Relaxed crystal structures

Ag2InAlO4 (R-3m), relaxed in r2SCAN:
{"group": "R-3m", "cell": {"a": 3.032, "c": 37.163}, "sites": [["Ag", "6c", 0, 0, 0.0844], ["In", "3a", 0, 0, 0], ["Al", "3b", 0, 0, 0.5], ["O", "6c", 0, 0, 0.1421], ["O", "6c", 0, 0, 0.3669]]}

Ag2InAlO4 (C2/m), relaxed in r2SCAN:
{"group": "C2/m", "cell": {"a": 12.522, "b": 3.062, "c": 5.399, "beta": 97.46}, "sites": [["In", "2a", 0, 0, 0], ["Al", "2d", 0, 0.5, 0.5], ["Ag", "4i", 0.248, 0, 0.7366], ["O", "4i", 0.0797, 0, 0.6665], ["O", "4i", 0.417, 0, 0.7738]]}

Ag2InAlO4 (Pc), relaxed in r2SCAN:
{"group": "Pn", "cell": {"a": 7.175, "b": 5.712, "c": 5.633, "beta": 88.98}, "sites": [["In", "2a", 0.125, 0.8191, 0], ["Al", "2a", 0.8762, 0.6804, 0.5019], ["Ag", "2a", 0.1287, 0.203, 0.5095], ["Ag", "2a", 0.8672, 0.3087, 0.9909], ["O", "2a", 0.0753, 0.7999, 0.3595], ["O", "2a", 0.9036, 0.7023, 0.811], ["O", "2a", 0.1721, 0.1655, 0.9237], ["O", "2a", 0.8505, 0.3861, 0.4129]]}

Ag2InAlO4 (C2/m), relaxed in r2SCAN:
{"group": "C2/m", "cell": {"a": 12.57, "b": 3.065, "c": 53.688, "beta": 97.08}, "sites": [["In", "4i", 0.7556, 0, 0.0274], ["In", "4i", 0.2668, 0, 0.0822], ["In", "4i", 0.7774, 0, 0.1369], ["In", "4i", 0.2865, 0, 0.1917], ["In", "4i", 0.7925, 0, 0.2465], ["Al", "4i", 0.2895, 0, 0.2967], ["Al", "4i", 0.7834, 0, 0.3418], ["Al", "4i", 0.2753, 0, 0.387], ["Al", "4i", 0.7655, 0, 0.4322], ["Al", "4i", 0.2552, 0, 0.4774], ["Ag", "2a", 0, 0, 0], ["Ag", "4i", 0.5112, 0, 0.0548], ["Ag", "4i", 0.0222, 0, 0.1095], ["Ag", "4i", 0.5323, 0, 0.1643], ["Ag", "4i", 0.0402, 0, 0.2191], ["Ag", "4i", 0.5438, 0, 0.2722], ["Ag", "4i", 0.0371, 0, 0.3186], ["Ag", "4i", 0.5298, 0, 0.3642], ["Ag", "4i", 0.0206, 0, 0.4096], ["Ag", "4i", 0.5104, 0, 0.4548], ["Ag", "2c", 0, 0, 0.5], ["O", "4i", 0.1649, 0, 0.0068], ["O", "4i", 0.6761, 0, 0.0616], ["O", "4i", 0.3464, 0, 0.0479], ["O", "4i", 0.187, 0, 0.1163], ["O", "4i", 0.8574, 0, 0.1028], ["O", "4i", 0.697, 0, 0.1709], ["O", "4i", 0.3676, 0, 0.1577], ["O", "4i", 0.2044, 0, 0.2251], ["O", "4i", 0.8758, 0, 0.2128], ["O", "4i", 0.7113, 0, 0.2796], ["O", "4i", 0.375, 0, 0.2692], ["O", "4i", 0.2095, 0, 0.324], ["O", "4i", 0.8645, 0, 0.3143], ["O", "4i", 0.7018, 0, 0.3689], ["O", "4i", 0.3579, 0, 0.3599], ["O", "4i", 0.1924, 0, 0.414], ["O", "4i", 0.8487, 0, 0.4053], ["O", "4i", 0.6822, 0, 0.4591], ["O", "4i", 0.3386, 0, 0.4505], ["O", "4i", 0.1718, 0, 0.5043]]}

Ag2InAlO4 (P3), relaxed in r2SCAN:
{"group": "P3", "cell": {"a": 5.659, "c": 37.158}, "sites": [["Ag", "3d", 0.4039, -0.001, 0], ["O", "1a", 0, 0, 0.0546], ["O", "3d", 0.4971, -0.0015, 0.0545], ["Al", "1b", "1/3", "2/3", 0.0807], ["Al", "3d", 0.8361, 0.6711, 0.0798], ["O", "1c", "2/3", "1/3", 0.1062], ["O", "3d", 0.1685, 0.3349, 0.1069], ["Ag", "1c", "2/3", "1/3", 0.1626], ["Ag", "3d", 0.167, 0.3336, 0.1631], ["O", "1c", "2/3", "1/3", 0.2203], ["O", "3d", 0.1667, 0.3339, 0.2203], ["Al", "1b", "1/3", "2/3", 0.2458], ["Al", "3d", 0.8334, 0.6673, 0.2459], ["O", "1a", 0, 0, 0.2721], ["O", "3d", 0.5019, -0.0001, 0.2724], ["Ag", "1a", 0, 0, 0.3304], ["Ag", "3d", 0.4793, 0, 0.3289], ["O", "3d", 0.3372, 0, 0.3834], ["In", "1a", 0, 0, 0.414], ["In", "1b", "1/3", "2/3", 0.4144], ["In", "1c", "2/3", "1/3", 0.4144], ["O", "3d", 0.6684, 0, 0.4428], ["Ag", "3d", 0.6802, 0, 0.4994], ["O", "3d", 0.6972, 0, 0.5554], ["Al", "1a", 0, 0, 0.5821], ["In", "1b", "1/3", "2/3", 0.5824], ["In", "1c", "2/3", "1/3", 0.5824], ["O", "3d", 0.3022, 0, 0.6085], ["Ag", "3d", 0.3115, 0, 0.6648], ["O", "3d", 0.303, 0, 0.7208], ["Al", "1a", 0, 0, 0.7476], ["In", "1b", "1/3", "2/3", 0.7477], ["In", "1c", "2/3", "1/3", 0.7477], ["O", "3d", 0.698, 0, 0.7739], ["Ag", "3d", 0.6818, 0.0001, 0.8302], ["O", "3d", 0.67, 0.0001, 0.886], ["In", "1a", 0, 0, 0.9169], ["In", "1b", "1/3", "2/3", 0.9147], ["In", "1c", "2/3", "1/3", 0.9147], ["O", "3d", 0.3364, -0.0001, 0.9443]]}

Ag2InAlO4 (P3), relaxed in r2SCAN:
{"group": "P3", "cell": {"a": 5.803, "c": 24.732}, "sites": [["Ag", "3d", 0.4106, 0.0048, 0], ["O", "1a", 0, 0, 0.0838], ["O", "3d", 0.5112, 0.0282, 0.0818], ["In", "1b", "1/3", "2/3", 0.1231], ["Al", "3d", 0.8366, 0.6718, 0.1219], ["O", "1c", "2/3", "1/3", 0.1625], ["O", "3d", 0.1539, 0.3061, 0.1649], ["Ag", "1c", "2/3", "1/3", 0.2472], ["Ag", "3d", 0.1658, 0.3313, 0.2488], ["O", "1c", "2/3", "1/3", 0.3343], ["O", "3d", 0.167, 0.3346, 0.3346], ["Al", "1b", "1/3", "2/3", 0.3721], ["Al", "3d", 0.8334, 0.6672, 0.3721], ["O", "1a", 0, 0, 0.4107], ["O", "3d", 0.5022, 0.0001, 0.4114], ["Ag", "1a", 0, 0, 0.4983], ["Ag", "3d", 0.4718, 0, 0.4959], ["O", "3d", 0.3377, 0, 0.5773], ["In", "1a", 0, 0, 0.6224], ["In", "1b", "1/3", "2/3", 0.6224], ["In", "1c", "2/3", "1/3", 0.6224], ["O", "3d", 0.6687, 0, 0.6631], ["Ag", "3d", 0.672, 0.0002, 0.7483], ["O", "3d", 0.6698, 0.0002, 0.8318], ["In", "1a", 0, 0, 0.8771], ["In", "1b", "1/3", "2/3", 0.8741], ["In", "1c", "2/3", "1/3", 0.8741], ["O", "3d", 0.3358, -0.0007, 0.9163]]}

Ag2InAlO4 (C2/c), relaxed in r2SCAN:
{"group": "C2/c", "cell": {"a": 12.893, "b": 6.213, "c": 5.281, "beta": 105.51}, "sites": [["In", "4e", 0, 0.1306, 0.25], ["Al", "4e", 0, 0.6166, 0.25], ["Ag", "8f", 0.2525, 0.1266, 0.7609], ["O", "8f", 0.0842, 0.1508, 0.6616], ["O", "8f", 0.0792, 0.6023, 0.6183]]}

Ag2InAlO4 (P312), relaxed in r2SCAN:
{"group": "P312", "cell": {"a": 5.335, "c": 12.436}, "sites": [["Al", "1a", 0, 0, 0], ["In", "1c", "1/3", "2/3", 0], ["In", "1e", "2/3", "1/3", 0], ["Al", "1b", 0, 0, 0.5], ["In", "1d", "1/3", "2/3", 0.5], ["Al", "1f", "2/3", "1/3", 0.5], ["O", "6l", 0.3006, -0.0003, 0.085], ["O", "6l", 0.3337, 0.0315, 0.4216], ["Ag", "6l", 0.3271, 0.0078, 0.2531]]}

Ag2InAlO4 (Pbcm), relaxed in r2SCAN:
{"group": "Pbcm", "cell": {"a": 6.22, "b": 5.285, "c": 12.436}, "sites": [["In", "4c", 0.1318, 0.25, 0], ["Al", "4c", 0.6161, 0.25, 0], ["O", "8e", 0.1502, 0.6065, 0.0831], ["O", "8e", 0.6023, 0.5665, 0.0799], ["Ag", "4d", 0.1382, 0.5957, 0.25], ["Ag", "4d", 0.6155, 0.5772, 0.25]]}

Ag2InAlO4 (Pbcn), relaxed in r2SCAN:
{"group": "Pbcn", "cell": {"a": 12.418, "b": 6.213, "c": 5.279}, "sites": [["In", "4c", 0, 0.1306, 0.25], ["Al", "4c", 0, 0.6166, 0.25], ["Ag", "8d", 0.2526, 0.1274, 0.5862], ["O", "8d", 0.0843, 0.1508, 0.6071], ["O", "8d", 0.0793, 0.6023, 0.5661]]}

Ag2InAlO4 (Pbcn), relaxed in r2SCAN:
{"group": "Pbcn", "cell": {"a": 12.448, "b": 12.423, "c": 5.265}, "sites": [["In", "4c", 0, 0.0701, 0.25], ["In", "4c", 0, 0.7989, 0.25], ["Al", "4c", 0, 0.3278, 0.25], ["Al", "4c", 0, 0.5559, 0.25], ["Ag", "8d", 0.2572, 0.0621, 0.5877], ["Ag", "8d", 0.2526, 0.1887, 0.0881], ["O", "8d", 0.0894, 0.0658, 0.5953], ["O", "8d", 0.0847, 0.2116, 0.1061], ["O", "8d", 0.0796, 0.3344, 0.5701], ["O", "8d", 0.0752, 0.4415, 0.0818]]}

Ag2InAlO4 (Pnnm), relaxed in r2SCAN:
{"group": "Pnnm", "cell": {"a": 12.442, "b": 5.265, "c": 9.332}, "sites": [["In", "2a", 0, 0, 0], ["In", "4f", 0, 0.5, 0.1785], ["Al", "4e", 0, 0, 0.3469], ["Al", "2d", 0, 0.5, 0.5], ["O", "4g", 0.0895, 0.3458, 0], ["O", "8h", 0.0845, 0.857, 0.1904], ["O", "8h", 0.0791, 0.3186, 0.3545], ["O", "4g", 0.4245, 0.329, 0], ["Ag", "4g", 0.2573, 0.3373, 0], ["Ag", "8h", 0.2527, 0.8375, 0.1681]]}

Ag2InAlO4 (Pbcn), relaxed in r2SCAN:
{"group": "Pbcn", "cell": {"a": 12.413, "b": 12.284, "c": 5.345}, "sites": [["In", "4c", 0, 0.0623, 0.25], ["Al", "4c", 0, 0.8046, 0.25], ["In", "4c", 0, 0.3186, 0.25], ["Al", "4c", 0, 0.5618, 0.25], ["Ag", "8d", 0.2523, 0.0638, 0.5847], ["Ag", "8d", 0.2522, 0.187, 0.0818], ["O", "8d", 0.0843, 0.079, 0.6001], ["O", "8d", 0.0835, 0.1909, 0.053], ["O", "8d", 0.0793, 0.3169, 0.6123], ["O", "8d", 0.0799, 0.4521, 0.066]]}

Ag2InAlO4 (C2/m), relaxed in r2SCAN:
{"group": "C2/m", "cell": {"a": 10.633, "b": 12.354, "c": 7.138, "beta": 119.52}, "sites": [["Ag", "4e", 0.25, 0.25, 0], ["Ag", "4g", 0, 0.1185, 0], ["Ag", "4g", 0, 0.3787, 0], ["Ag", "4i", 0.2602, 0, 0.0111], ["In", "4f", 0.25, 0.25, 0.5], ["In", "4h", 0, 0.1239, 0.5], ["Al", "4h", 0, 0.3825, 0.5], ["Al", "4i", 0.2624, 0, 0.5042], ["O", "4i", 0.1627, 0, 0.6727], ["O", "4i", 0.3687, 0, 0.3499], ["O", "8j", 0.1037, 0.3854, 0.3398], ["O", "8j", 0.1233, 0.1113, 0.3357], ["O", "8j", 0.1273, 0.2651, 0.6672]]}
